Relaxed structures from a DFT study of the aqueous oxidation of the Ge-Si bond of GeH2(SiH3)-SiH3 (a cluster model of SiGe) by H2O2 with HF; 3 further explicit waters, its parts already together, one-step oxidation

They can include metastable forms and fragments. Learned potentials proposed many of the starting structures.

The reactants' complex (1 F, 1 Ge, 17 H, 5 O and 2 Si atoms, singlet), relaxed in B3LYP-D4 in a continuum of water:
26
pbc="F F F"
Si 1.123 2.941 0.703
Ge -0.609 2.366 -0.841
Si 0.287 1.494 -2.879
O -1.097 -1.582 -1.206
O -1.558 -2.656 -0.364
F -2.578 -1.202 1.678
O 1.04 -0.95 0.388
O 0.824 -3.623 0.789
O -0.576 -0.026 2.301
H 2.062 1.805 0.889
H 1.893 4.099 0.177
H 0.562 3.315 2.028
H -1.429 3.637 -1.161
H -1.575 1.344 -0.21
H -0.798 1.105 -3.818
H 1.135 2.521 -3.54
H 1.127 0.298 -2.607
H -0.279 -1.275 -0.737
H -2.025 -2.18 0.366
H -0.251 -0.303 3.172
H 1.239 -1.901 0.57
H 1.869 -0.524 0.123
H -0.051 -3.46 0.371
H 1.28 -4.232 0.19
H -1.728 -0.694 1.976
H 0.113 -0.32 1.643

The products' complex (1 F, 1 Ge, 17 H, 5 O and 2 Si atoms, singlet), relaxed in B3LYP-D4 in a continuum of water:
26
pbc="F F F"
Si -0.793 -1.337 2.761
Ge -1.44 -1.3 0.457
Si -2.484 1.64 -0.093
O -1.301 0.475 -0.082
O 2.031 -1.503 -2.042
F 1.795 2.62 -1.432
O 0.231 0.522 -2.523
O 1.229 1.451 0.586
O 2.723 -0.771 0.495
H 0.664 -1.084 2.876
H -1.545 -0.28 3.482
H -1.117 -2.666 3.336
H -2.916 -1.66 0.199
H -0.507 -2.033 -0.517
H -1.827 2.923 -0.432
H -3.518 1.313 -1.105
H -3.128 1.733 1.242
H 2.486 -1.119 -0.404
H 1.572 2.135 -0.542
H 0.779 1.312 -2.345
H 0.318 1.121 0.409
H 1.361 -0.806 -2.26
H 1.538 -2.337 -2.063
H 1.793 0.626 0.608
H 2.398 -1.436 1.121
H -0.341 0.459 -1.731
